Relaxed structures from a DFT study of these cases:
- Al on Ga's site with added H near the interface of amorphous HfO2 on amorphous InGa3Zn2O8
- Al on Ga's site near the interface of amorphous HfO2 on amorphous InGa3Zn2O8

They can include metastable forms and reference structures, such as a clean host or a free molecule. Learned potentials proposed many of the starting structures, and made any amorphous part.

A periodic cell (AlGa29Hf40In10O160Zn20), relaxed in r2SCAN:
260
Lattice="11 0 0 0 11 0 0 0 25.96" pbc="T T T"
O 6.255 8.391 0.004
Ga 0.866 4.824 0.171
O 0.632 1.306 0.364
Ga 1.81 9.336 0.525
O 4.52 5.718 0.72
O 4.278 10.955 0.657
O 0.496 8.067 0.838
O 10.278 5.806 0.933
O 3.433 8.424 0.898
Zn 4.785 1.852 0.961
In 9.758 2.405 1.075
O 7.697 9.938 1.306
Zn 7.29 0.823 1.687
O 1.838 5.492 1.653
O 7.19 5.825 1.691
Zn 7.086 7.932 1.744
In 9.797 9.783 1.782
O 1.068 10.35 1.917
Zn 5.733 4.53 2.04
Ga 1.419 1.268 2.108
O 6.238 2.575 2.103
Ga 4.513 9.733 2.073
O 3.178 1.991 2.166
Ga 0.514 6.749 2.256
O 9.028 7.746 2.296
O 9.35 0.825 2.445
O 0.621 3.012 2.356
In 3.477 6.734 2.433
O 8.911 3.687 2.522
Ga 8.912 5.569 2.502
Zn 2.653 3.818 2.643
O 5.248 8.041 2.822
O 5.774 0.027 2.978
O 1.717 7.815 3.158
O 4.272 4.866 3.332
O 10.61 5.752 3.539
O 3.361 10.095 3.475
Zn 7.583 2.808 3.576
Zn 4.038 0.957 3.676
Ga 1.506 9.628 3.698
Ga 0.219 4.04 3.877
O 10.315 9.603 3.931
O 1.197 0.704 4.042
O 8.192 6.012 4.259
In 9.051 7.932 4.437
In 10.106 0.739 4.464
O 1.966 4.202 4.529
Ga 6.764 10.638 4.455
Ga 5.464 7.846 4.666
O 7.107 8.869 4.676
O 3.5 6.858 4.841
O 8.05 0.956 4.92
O 10.308 2.87 4.974
O 6.588 3.501 5.014
Ga 3.524 5.004 5.115
O 3.704 1.789 5.32
Ga 7.205 5.124 5.486
O 1.607 9.31 5.575
O 5.919 6.404 5.681
O 5.92 0.241 5.981
In 1.9 1.08 6.022
Zn 5.121 2.758 6.107
Ga 2.762 8.007 6.052
O 4.584 8.68 6.279
O 9.749 7.854 6.389
O 10.795 0.253 6.541
Ga 10.587 3.318 6.723
O 4.192 4.426 6.746
Zn 0.009 9.264 6.707
Ga 7.51 1.13 6.75
O 10.856 5.104 6.86
Ga 4.733 10.377 7.04
O 8.042 5.084 7.15
O 1.117 2.503 7.346
Ga 9.396 6.317 7.315
Zn 5.737 7.286 7.341
O 3.009 10.876 7.419
O 9.209 2.331 7.57
O 6.404 2.356 7.576
O 2.072 7.422 7.653
O 8.309 10.804 7.825
Ga 9.974 0.641 8.228
Zn 0.891 5.864 8.312
O 7.311 7.731 8.298
Ga 4.563 4.559 8.603
O 5.676 10.397 8.599
In 7.903 3.61 8.738
O 0.36 9.88 8.729
O 4.639 6.506 8.764
Ga 7.353 9.491 8.876
Zn 1.891 2.721 9.018
O 10.097 6.387 8.975
Ga 2.188 10.317 8.964
O 3.892 2.913 9.13
Zn 5.602 1.453 9.168
Ga 3.036 7.271 9.263
O 6.21 4.634 9.539
O 2.171 5.722 9.775
O 3.256 9.035 9.797
O 2.099 0.825 9.961
O 9.995 1.047 10.078
O 7.273 2.024 10.08
In 6.547 6.667 10.123
O 8.783 9.645 10.229
Ga 10.562 9.204 10.281
O 6.354 8.886 10.532
O 8.859 4.351 10.552
Al 9.822 6.196 10.697
O 4.892 0.687 10.791
O 1.176 3.173 10.752
Ga 4.778 9.862 10.775
O 0.171 7.615 10.868
Ga 8.349 0.87 11.038
O 8.348 7.066 11.124
Zn 0.672 0.872 11.208
In 3.468 2.092 11.2
Ga 1.811 4.873 11.499
Zn 7.269 3.519 11.562
O 3.561 4.131 11.628
O 10.912 5.292 11.789
O 5.217 6.709 11.754
Ga 7.837 8.854 11.769
O 0.3 9.917 11.918
In 10.166 3.266 12.002
O 7.627 10.72 12.305
O 8.358 2.101 12.508
Ga 4.788 5.134 12.467
O 4.375 9.365 12.465
Ga 0.922 8.118 12.574
O 2.026 6.509 12.8
O 2.841 1.077 12.918
O 0.028 1.517 12.914
O 6.189 4.083 12.978
Zn 5.585 8.047 13.206
O 1.415 3.924 13.349
O 7.468 8.237 13.434
Zn 10.406 10.65 13.475
O 10.482 7.491 13.582
Zn 3.329 10.298 13.673
O 9.734 4.188 13.894
Hf 0.18 5.588 13.927
Hf 7.407 0.855 14.122
Hf 1.68 2.17 14.107
O 2.005 8.697 14.125
O 4.264 5.358 14.283
Zn 8.835 7.552 14.593
O 5.735 2.062 14.739
Hf 3.105 7.005 14.702
O 8.919 10.719 14.745
O 4.848 8.004 14.998
Hf 5.591 4.045 15.059
O 0.456 10.758 15.11
O 6.102 10.649 15.295
O 8.5 2.163 15.367
O 1.624 5.73 15.377
O 3.157 2.636 15.511
O 7.225 5.06 15.595
O 3.217 10.696 15.556
O 10.02 5.967 15.694
O 0.549 2.151 15.784
Hf 9.043 4.135 15.837
Hf 9.97 0.885 16.12
Hf 4.61 1.011 16.137
O 7.888 7.869 16.217
Hf 1.502 9.476 16.194
Hf 6.121 8.895 16.441
O 2.664 7.706 16.624
O 10.95 8.123 16.76
O 5.351 3.991 17.058
O 10.937 4.099 17.062
Hf 0.643 6.218 17.104
Hf 1.847 3.015 17.195
O 10.082 10.407 17.519
O 5.96 1.243 17.628
O 5.433 7.225 17.578
O 8.393 4.3 17.755
Hf 6.806 5.668 17.81
Hf 9.101 8.511 17.777
O 3.491 1.865 17.894
O 9.53 1.858 17.899
O 7.457 9.721 17.916
O 4.897 9.765 17.91
O 2.122 10.087 17.944
O 2.16 4.857 18.029
Hf 3.645 8.116 18.445
O 1.053 1.8 18.609
O 8.206 6.864 18.716
Hf 5.272 2.867 18.811
Hf 10.038 3.665 18.908
O 10.725 5.775 18.922
O 1.627 7.533 19.015
Hf 6.4 10.965 19.228
Hf 10.059 0.437 19.268
Hf 2.67 0.502 19.333
O 6.046 4.804 19.431
O 10.108 8.454 19.569
O 3.81 6.484 19.694
O 6.914 2.121 19.803
Hf 1.767 5.643 19.94
O 4.63 0.949 20.002
O 3.251 9.441 20.114
O 8.348 10.825 20.134
O 0.754 10.812 20.216
O 0.718 3.913 20.33
O 8.847 4.541 20.292
O 4.167 3.449 20.43
O 9.835 2.102 20.471
Hf 9.444 6.509 20.464
Hf 0.943 8.789 20.534
O 6.129 9.743 20.922
O 2.371 1.598 21.151
Hf 4.735 5.331 21.174
Hf 7.619 3.255 21.294
O 0.391 6.794 21.287
O 8.04 7.687 21.336
Hf 0.561 2.281 21.509
O 2.649 5.585 21.759
Hf 8.084 9.631 21.81
Hf 4.367 9.041 21.864
O 10.255 9.459 21.944
Hf 4.216 2.009 21.996
O 6.635 4.9 21.985
O 5.284 7.176 22.024
O 2.271 8.438 22.154
O 6.232 2.132 22.509
O 9.125 5.723 22.514
O 4.241 10.959 22.523
O 8.713 2.778 22.935
O 4.243 3.965 22.896
Hf 7.221 6.676 22.958
O 0.492 3.457 23.114
Hf 1.624 6.761 23.079
O 0.421 0.923 23.219
O 7.142 8.725 23.474
O 8.657 10.753 23.491
Hf 10.655 10.145 23.744
Hf 9.68 4.338 23.843
O 3.179 1.706 24.022
O 0.327 8.198 23.98
O 4.253 8.91 24.012
Hf 7.112 2.195 24.401
O 3.087 6.338 24.413
O 0.298 5.775 24.504
O 5.783 5.948 24.458
Hf 3.927 10.85 24.55
Hf 1.276 2.151 24.65
O 6.069 0.309 24.702
Hf 4.137 4.463 24.78
O 8.421 6.677 24.766
O 1.917 10.29 24.937
O 8.036 3.945 25.023
Hf 7.486 9.939 25.137
Hf 4.62 7.438 25.342
O 5.431 2.997 25.399
Hf 10.18 7.339 25.393
O 10.678 3.47 25.508
O 2.33 3.797 25.472
O 9.6 9.415 25.502
Zn 7.205 5.482 25.788
O 8.223 1.279 25.873

A periodic cell (AlGa29Hf40In10O160Zn20), relaxed in r2SCAN:
260
Lattice="11 0 0 0 11 0 0 0 25.96" pbc="T T T"
Ga 0.903 4.838 0.191
O 0.654 1.324 0.351
Ga 1.847 9.343 0.544
O 4.543 5.738 0.724
O 4.317 10.986 0.653
O 0.613 8.001 0.78
O 10.303 5.824 0.934
O 3.493 8.458 0.901
Zn 4.789 1.889 0.99
In 9.745 2.45 1.082
O 7.704 9.957 1.329
Zn 7.299 0.857 1.733
O 1.864 5.498 1.681
O 7.208 5.872 1.703
Zn 7.103 7.972 1.794
In 9.795 9.829 1.828
O 1.047 10.354 1.913
Ga 1.413 1.296 2.108
O 6.236 2.629 2.146
Zn 5.735 4.583 2.079
Ga 4.527 9.782 2.097
O 3.171 2.027 2.168
Ga 0.53 6.764 2.263
O 9.069 7.779 2.326
O 0.597 3.035 2.367
O 9.345 0.874 2.465
Ga 8.91 5.606 2.546
In 3.488 6.775 2.459
O 8.903 3.722 2.553
Zn 2.66 3.841 2.698
O 5.253 8.084 2.855
O 5.783 0.072 2.999
O 1.721 7.859 3.152
O 4.265 4.915 3.374
O 3.348 10.171 3.464
Zn 7.561 2.886 3.645
O 10.606 5.788 3.55
Zn 4.053 1.016 3.709
Ga 1.501 9.673 3.718
Ga 0.186 4.064 3.886
O 1.185 0.771 4.037
O 10.318 9.661 3.962
O 8.179 6.051 4.298
In 10.094 0.811 4.501
In 9.064 7.963 4.479
Ga 6.755 10.688 4.499
O 1.924 4.271 4.552
Ga 5.474 7.898 4.711
O 7.112 8.918 4.68
O 8.031 1.017 4.946
O 3.495 6.918 4.872
O 10.266 2.969 5.042
O 6.635 3.579 5.131
Ga 3.484 5.065 5.159
O 3.699 1.99 5.268
Ga 7.245 5.21 5.607
O 1.614 9.355 5.578
O 5.92 6.465 5.735
O 5.887 0.294 6.002
In 1.899 1.272 5.999
Ga 2.77 8.07 6.095
Zn 5.091 2.901 6.185
O 4.585 8.741 6.32
O 9.694 7.952 6.43
O 10.818 0.349 6.535
Zn 0.007 9.328 6.687
Ga 7.486 1.18 6.791
Ga 10.454 3.438 6.814
O 4.098 4.538 6.827
Ga 4.74 10.423 7.117
O 10.533 5.191 7.231
O 1.054 2.655 7.324
O 3.028 0.06 7.387
O 7.926 5.228 7.351
Zn 5.636 7.285 7.414
O 6.333 2.371 7.621
O 9.11 2.361 7.622
Ga 9.117 6.671 7.658
O 2.039 7.53 7.682
O 8.327 10.809 7.791
Ga 9.968 0.64 8.224
O 7.373 7.701 8.248
Zn 0.812 6.052 8.294
O 5.773 10.446 8.626
Ga 4.225 4.705 8.741
O 0.344 9.923 8.681
In 7.724 3.638 8.791
O 4.545 6.684 8.887
Ga 7.424 9.478 8.854
Ga 2.181 10.376 8.883
Zn 1.785 2.668 9.018
O 10.256 7.075 9.069
Zn 5.474 1.55 9.203
O 3.769 2.924 9.18
Ga 2.85 7.451 9.404
O 2.336 5.529 9.512
O 3.473 9.229 9.524
O 5.996 4.641 9.585
O 1.961 0.797 9.996
Ga 10.64 8.652 9.959
O 9.95 1.084 10.077
O 7.189 2.003 10.133
In 6.404 6.651 10.133
O 8.874 9.471 10.143
O 6.388 8.834 10.501
O 1.368 7.911 10.582
O 8.704 4.159 10.714
Ga 4.84 9.913 10.675
O 4.806 0.735 10.798
O 1.151 3.186 10.768
Ga 8.331 0.854 11.002
Zn 0.509 0.314 11.112
In 3.306 2.086 11.225
Ga 1.778 4.955 11.232
O 8.245 6.912 11.155
Zn 7.149 3.307 11.715
O 10.954 5.301 11.68
Al 9.193 5.574 11.68
Ga 7.922 8.811 11.682
O 3.37 4.115 11.759
O 10.94 9.545 11.822
In 10.359 2.982 11.949
O 5.246 6.592 11.87
O 7.615 10.691 12.248
O 4.43 9.322 12.365
O 8.461 2.021 12.543
Ga 4.736 5.015 12.515
Ga 1.062 8.06 12.458
O 0.084 1.15 12.81
O 2.001 6.337 12.8
O 2.918 1.07 12.972
O 5.905 3.714 13.054
Zn 5.667 8.036 13.147
O 9.137 4.843 13.368
O 10.528 7.39 13.383
O 7.568 8.262 13.387
Zn 10.232 10.382 13.432
Zn 3.415 10.258 13.588
O 0.714 3.488 13.672
Hf 0.242 5.469 13.841
O 2.036 8.684 14.009
Hf 7.391 0.818 14.08
Hf 1.56 1.696 14.262
O 4.184 5.329 14.285
Zn 8.964 7.55 14.508
Hf 3.106 6.997 14.645
O 8.841 10.704 14.797
O 5.726 1.847 14.936
O 4.884 7.941 14.925
O 0.391 10.742 14.977
O 8.582 2.237 15.228
Hf 5.075 3.748 15.163
O 6.136 10.455 15.204
O 1.643 5.723 15.305
Hf 8.627 4.276 15.438
O 3.003 10.873 15.407
O 3.094 2.848 15.453
O 6.821 4.991 15.529
O 10.059 5.765 15.566
Hf 9.923 0.895 16.136
O 0.69 1.855 16.087
O 8.004 7.786 16.153
Hf 1.441 9.473 16.18
Hf 4.728 0.565 16.291
Hf 6.19 8.72 16.332
O 2.644 7.754 16.545
O 10.912 8.055 16.68
Hf 0.633 6.116 17.02
O 5.227 3.92 17.148
O 0.116 4.032 17.064
Hf 1.94 3.009 17.238
O 8.445 4.352 17.449
O 4.766 9.769 17.456
O 10.11 10.389 17.509
O 5.446 7.197 17.559
O 6.068 1.159 17.703
Hf 6.759 5.585 17.772
Hf 9.091 8.476 17.787
O 3.534 1.737 17.875
O 9.492 1.829 17.901
O 2.114 10.095 17.895
O 2.232 4.925 17.996
O 7.4 9.626 17.953
Hf 3.635 8.12 18.384
O 1.077 1.783 18.738
O 8.167 6.825 18.678
Hf 10.044 3.659 18.757
O 10.723 5.797 18.843
Hf 5.298 2.782 18.852
O 1.662 7.577 19.018
Hf 6.592 0.017 19.343
Hf 10.2 0.47 19.263
Hf 2.715 0.47 19.366
O 6.063 4.745 19.414
O 10.095 8.403 19.564
O 3.845 6.489 19.661
O 7.004 2.1 19.849
Hf 1.794 5.674 19.894
O 4.713 0.933 20.017
O 3.484 9.452 20.005
O 8.783 4.505 20.082
O 0.839 10.727 20.214
O 8.494 10.808 20.154
O 0.714 3.963 20.256
O 4.18 3.423 20.431
Hf 9.434 6.433 20.395
O 9.873 2.117 20.48
Hf 0.884 8.732 20.559
O 6.245 9.768 20.979
Hf 4.753 5.316 21.14
O 2.409 1.592 21.159
Hf 7.721 3.265 21.326
O 0.387 6.756 21.277
O 8.114 7.658 21.343
Hf 0.613 2.372 21.477
O 2.673 5.57 21.72
Hf 4.432 9.033 21.84
Hf 8.186 9.598 21.853
Hf 4.252 2.007 22.025
O 6.643 4.877 21.957
O 5.344 7.167 22
O 10.322 9.446 21.968
O 2.338 8.409 22.068
O 9.114 5.554 22.363
O 6.271 2.14 22.505
O 4.257 10.945 22.512
O 4.266 3.972 22.897
Hf 7.263 6.629 22.922
O 8.732 2.786 23.006
O 0.502 3.496 23.108
Hf 1.677 6.744 23.063
O 0.462 0.943 23.204
O 7.285 8.667 23.516
O 8.733 10.745 23.517
Hf 10.734 10.164 23.773
Hf 9.665 4.397 23.909
O 3.206 1.702 24.02
O 0.386 8.198 23.959
O 4.314 8.904 24.001
Hf 7.132 2.182 24.417
O 3.152 6.354 24.381
O 0.357 5.781 24.496
O 5.846 5.949 24.463
Hf 3.956 10.843 24.548
Hf 1.292 2.181 24.637
O 6.099 0.283 24.667
O 8.582 6.451 24.651
Hf 4.175 4.472 24.784
O 1.94 10.276 24.935
O 8.062 3.89 25.124
Hf 7.535 9.954 25.162
O 5.445 2.987 25.399
Hf 10.242 7.348 25.386
Hf 4.678 7.447 25.355
O 10.712 3.487 25.52
O 2.362 3.82 25.461
O 9.65 9.394 25.531
Zn 7.247 5.479 25.81
O 8.225 1.239 25.891
O 6.343 8.361 25.954

A periodic cell (AlGa29Hf40In10O160Zn20), relaxed in r2SCAN:
260
Lattice="11 0 0 0 11 0 0 0 25.96" pbc="T T T"
O 6.272 8.378 0.012
Ga 0.861 4.833 0.187
O 0.634 1.325 0.388
Ga 1.804 9.351 0.556
O 4.511 5.728 0.735
O 4.278 10.975 0.665
O 0.493 8.075 0.841
O 10.269 5.826 0.949
O 3.437 8.443 0.913
Zn 4.768 1.875 0.984
In 9.742 2.422 1.099
O 7.695 9.949 1.317
Zn 7.284 0.838 1.712
O 1.826 5.501 1.673
O 7.176 5.847 1.707
Zn 7.072 7.956 1.787
In 9.787 9.789 1.827
O 1.048 10.361 1.95
Ga 1.409 1.282 2.138
O 6.217 2.606 2.137
Zn 5.704 4.561 2.072
Ga 4.497 9.759 2.095
O 3.162 2.017 2.185
Ga 0.505 6.766 2.269
O 9.017 7.768 2.347
O 0.593 3.023 2.39
O 9.343 0.839 2.473
Ga 8.891 5.6 2.528
In 3.466 6.752 2.462
O 8.896 3.711 2.554
Zn 2.63 3.832 2.702
O 5.227 8.064 2.864
O 5.773 0.043 2.986
O 1.711 7.841 3.159
O 4.24 4.888 3.379
O 3.349 10.151 3.489
Zn 7.546 2.857 3.619
O 10.588 5.788 3.561
Zn 4.059 0.998 3.708
Ga 1.509 9.647 3.739
Ga 0.165 4.061 3.892
O 10.309 9.621 3.99
O 1.176 0.744 4.076
O 8.173 6.034 4.291
In 10.087 0.78 4.506
In 9.061 7.932 4.504
Ga 6.745 10.63 4.472
O 1.9 4.263 4.569
Ga 5.443 7.86 4.72
O 7.098 8.865 4.7
O 8.02 0.954 4.938
O 3.474 6.886 4.882
O 10.24 2.952 5.033
O 6.602 3.539 5.1
Ga 3.471 5.036 5.171
O 3.687 1.958 5.273
Ga 7.216 5.171 5.552
O 1.627 9.307 5.603
O 5.892 6.413 5.726
O 5.869 0.22 5.983
In 1.91 1.225 6.026
Ga 2.759 8.007 6.137
Zn 5.064 2.887 6.178
O 4.576 8.671 6.355
O 9.741 7.884 6.475
O 10.818 0.311 6.56
Zn 0.019 9.304 6.69
Ga 7.453 1.092 6.765
Ga 10.452 3.386 6.801
O 4.077 4.513 6.851
Ga 4.745 10.358 7.125
O 1.062 2.639 7.317
O 10.551 5.138 7.279
O 7.947 5.171 7.271
O 3.04 0.006 7.409
Zn 5.664 7.209 7.425
O 6.315 2.309 7.575
O 9.095 2.303 7.567
Ga 9.134 6.588 7.636
O 2.039 7.41 7.719
O 8.315 10.741 7.781
Ga 9.927 0.62 8.207
O 7.414 7.622 8.238
Zn 0.934 5.855 8.294
O 5.786 10.38 8.627
In 7.703 3.595 8.673
O 0.403 9.799 8.665
Ga 4.212 4.655 8.789
O 4.561 6.637 8.9
Ga 7.459 9.398 8.854
Ga 2.202 10.328 8.914
Zn 1.768 2.655 9.03
Zn 5.475 1.522 9.179
O 3.771 2.857 9.158
O 10.186 6.822 9.261
Ga 2.865 7.377 9.453
O 6.02 4.601 9.602
O 2.374 5.455 9.607
O 3.473 9.167 9.578
O 1.953 0.776 9.981
O 9.915 0.997 10.036
Ga 10.727 8.661 10.012
O 7.193 2.037 10.076
O 8.962 9.309 10.118
In 6.365 6.62 10.203
O 8.869 4.22 10.422
O 6.448 8.809 10.491
O 1.349 7.835 10.598
O 1.086 3.166 10.744
Al 9.558 5.846 10.672
Ga 4.888 9.874 10.668
O 4.859 0.7 10.787
Ga 8.313 0.916 11.012
Zn 0.489 0.444 11.146
In 3.331 1.99 11.21
O 8.222 6.828 11.164
Ga 1.815 4.809 11.419
Zn 7.215 3.475 11.524
O 3.518 4.02 11.694
O 10.932 5.376 11.667
Ga 7.983 8.768 11.683
O 5.09 6.681 11.861
O 0.09 9.604 11.854
In 10.254 3.152 12.008
O 7.724 10.658 12.211
O 4.531 9.377 12.388
O 8.339 2.106 12.488
Ga 4.721 5.061 12.515
Ga 1.143 8.05 12.493
O 10.964 1.292 12.817
O 2.101 6.326 12.814
O 2.8 0.941 12.925
O 6.229 4.122 12.956
Zn 5.695 8.056 13.191
O 1.262 3.734 13.31
O 10.598 7.441 13.43
O 7.6 8.216 13.373
Zn 10.367 10.399 13.465
Zn 3.465 10.226 13.631
O 9.693 4.205 13.799
Hf 0.229 5.538 13.858
Hf 7.412 0.795 14.079
Hf 1.542 1.952 14.087
O 2.12 8.625 14.053
O 4.295 5.24 14.365
Zn 8.917 7.45 14.546
O 5.721 2.02 14.687
Hf 3.175 6.921 14.706
O 8.92 10.667 14.734
Hf 5.744 4.015 15.026
O 4.916 7.941 14.967
O 0.534 10.802 15.05
O 8.457 2.129 15.326
O 6.124 10.612 15.264
O 1.647 5.672 15.354
O 3.011 2.437 15.487
O 3.31 10.571 15.53
O 7.33 5.059 15.579
O 10.062 5.952 15.611
O 0.374 2.211 15.74
Hf 9.136 4.078 15.802
Hf 9.935 0.846 16.102
Hf 4.597 0.996 16.102
Hf 1.567 9.462 16.146
O 7.939 7.877 16.163
Hf 6.157 8.861 16.426
O 2.694 7.667 16.598
O 10.989 8.112 16.7
O 5.402 3.928 17.009
Hf 1.818 2.992 17.142
O 10.952 4.123 17.056
Hf 0.682 6.21 17.075
O 5.466 7.177 17.544
O 10.114 10.382 17.497
O 5.939 1.198 17.605
O 8.433 4.269 17.71
Hf 9.13 8.492 17.741
Hf 6.845 5.627 17.789
O 9.508 1.832 17.878
O 3.488 1.876 17.883
O 4.939 9.7 17.934
O 7.488 9.699 17.898
O 2.147 10.094 17.888
O 2.18 4.826 18.008
Hf 3.677 8.075 18.432
O 1.034 1.779 18.548
O 8.23 6.843 18.679
Hf 5.271 2.839 18.79
Hf 10.046 3.646 18.896
O 10.745 5.764 18.903
O 1.646 7.512 18.983
Hf 10.059 0.415 19.25
Hf 6.397 10.932 19.214
Hf 2.664 0.499 19.311
O 6.06 4.77 19.401
O 10.127 8.436 19.543
O 3.828 6.454 19.674
O 6.909 2.092 19.788
Hf 1.772 5.618 19.918
O 4.618 0.925 19.986
O 3.243 9.415 20.092
O 8.351 10.802 20.121
O 0.764 10.785 20.174
O 0.721 3.896 20.319
O 8.845 4.522 20.262
O 4.181 3.434 20.425
Hf 9.454 6.497 20.442
O 9.847 2.081 20.458
Hf 0.961 8.768 20.512
O 6.128 9.739 20.929
O 2.353 1.602 21.129
Hf 4.737 5.315 21.169
Hf 7.612 3.241 21.281
O 0.401 6.785 21.268
O 8.046 7.68 21.316
Hf 0.548 2.286 21.529
O 2.652 5.58 21.742
Hf 8.089 9.623 21.807
Hf 4.36 9.036 21.863
O 10.257 9.464 21.931
Hf 4.205 2 21.991
O 6.635 4.891 21.97
O 5.285 7.17 22.013
O 2.275 8.429 22.15
O 6.222 2.127 22.5
O 9.132 5.71 22.477
O 4.22 10.954 22.519
O 8.702 2.794 22.933
O 4.237 3.96 22.895
Hf 7.228 6.666 22.944
O 0.474 3.466 23.127
Hf 1.624 6.751 23.073
O 0.419 0.923 23.23
O 7.175 8.701 23.484
O 8.655 10.753 23.49
Hf 10.649 10.141 23.739
Hf 9.654 4.363 23.863
O 3.164 1.705 24.018
O 0.323 8.194 23.968
O 4.266 8.912 24.015
Hf 7.102 2.19 24.402
O 3.093 6.345 24.405
O 0.304 5.778 24.512
O 5.784 5.95 24.462
Hf 3.92 10.851 24.557
O 6.066 0.3 24.692
Hf 1.266 2.162 24.666
O 8.456 6.6 24.739
Hf 4.136 4.466 24.779
O 8.014 3.935 25.034
O 1.917 10.289 24.957
Hf 7.486 9.937 25.147
O 5.418 2.99 25.399
Hf 10.182 7.345 25.393
Hf 4.622 7.442 25.356
O 10.664 3.483 25.525
O 2.324 3.809 25.472
O 9.589 9.405 25.5
Zn 7.197 5.483 25.806
O 8.206 1.286 25.891
